Relaxed point defects in Sc3C4 (P4/mnc)

Each is one defect in a periodic cell, named by the atoms that it adds and removes. Nearby atoms may have rearranged, and its site needn't be the most stable one. Unless it was free, the lattice is the bulk crystal's, which may come from another functional.

One interstitial As atom (AsC40Sc30), relaxed in r2SCAN with the lattice free:
71
Lattice="0.0819 -0.0307 -15.3464 7.4567 0.0257 15.3058 -0.0766 -7.5303 15.3308" pbc="T T T"
Sc 0.08 -0.073 -10.536
C 0.086 -0.089 -8.312
Sc 2.392 -0.791 -7.744
Sc 1.698 -3.07 -5.637
C 2.382 -0.811 -5.061
C 2.633 -1.198 -3.8
C 1.296 -4.61 -2.582
C 2.9 -1.508 -2.525
C 0.017 -0.013 -2.214
Sc 0.71 -2.195 -2.072
Sc 5.158 -0.709 -2.054
Sc 1.424 -4.581 0.071
C 0.753 -2.344 0.123
Sc 2.973 -1.559 0.106
C 5.175 -0.833 0.138
Sc 7.478 -0.072 0.069
C 3.74 -3.817 0.605
Sc 0.736 -2.212 2.27
Sc 5.34 -0.789 2.273
C 7.514 -0.05 2.451
C 1.442 -4.564 2.601
C 3.003 -1.51 2.622
Sc 3.748 -3.833 2.832
C 1.127 -4.972 3.834
C 6.384 -2.715 3.79
C 2.622 -1.162 3.854
C 6.807 -2.366 5
C 0.735 -5.302 5.068
C 2.311 -0.765 5.09
C 3.773 -3.83 5.204
Sc 1.646 -3.077 5.401
Sc 4.503 -1.646 5.435
Sc 3.021 -5.989 5.459
Sc 6.83 -2.349 7.364
C 6.05 -4.642 7.545
C 1.537 -3.044 7.533
C 2.969 -6.114 7.626
Sc 0.749 -5.295 7.606
Sc 3.781 -3.809 7.592
C 4.55 -1.501 7.581
C 0.04 -7.536 8.295
C 6.932 -2.358 9.452
Sc 3.014 -5.972 9.817
Sc 5.934 -4.506 9.759
Sc 4.542 -1.622 9.834
C 3.752 -3.776 9.989
C 5.243 -6.763 10.08
C 0.733 -5.219 10.206
Sc -0.027 -7.515 10.495
C 6.716 -2.162 10.7
C 4.857 -6.484 11.331
C 0.991 -4.91 11.482
C 6.194 -1.697 11.808
Sc 3.378 -3.888 12.42
C 4.294 -6.17 12.5
As 5.74 -3.204 12.98
Sc 2.038 -6.841 13.216
Sc 6.674 -5.549 13.217
C 3.548 -3.862 14.665
C 2.174 -6.783 15.416
C 6.61 -5.313 15.412
Sc 4.359 -6.06 15.514
Sc 5.924 -3.053 15.581
Sc 2.048 -6.829 17.574
Sc 6.691 -5.436 17.57
C 4.396 -6.108 17.912
C 5.965 -3.074 17.914
C 4.781 -6.43 19.149
C 5.132 -6.847 20.369
Sc 5.831 -4.577 20.746
Sc 5.187 -6.821 22.975
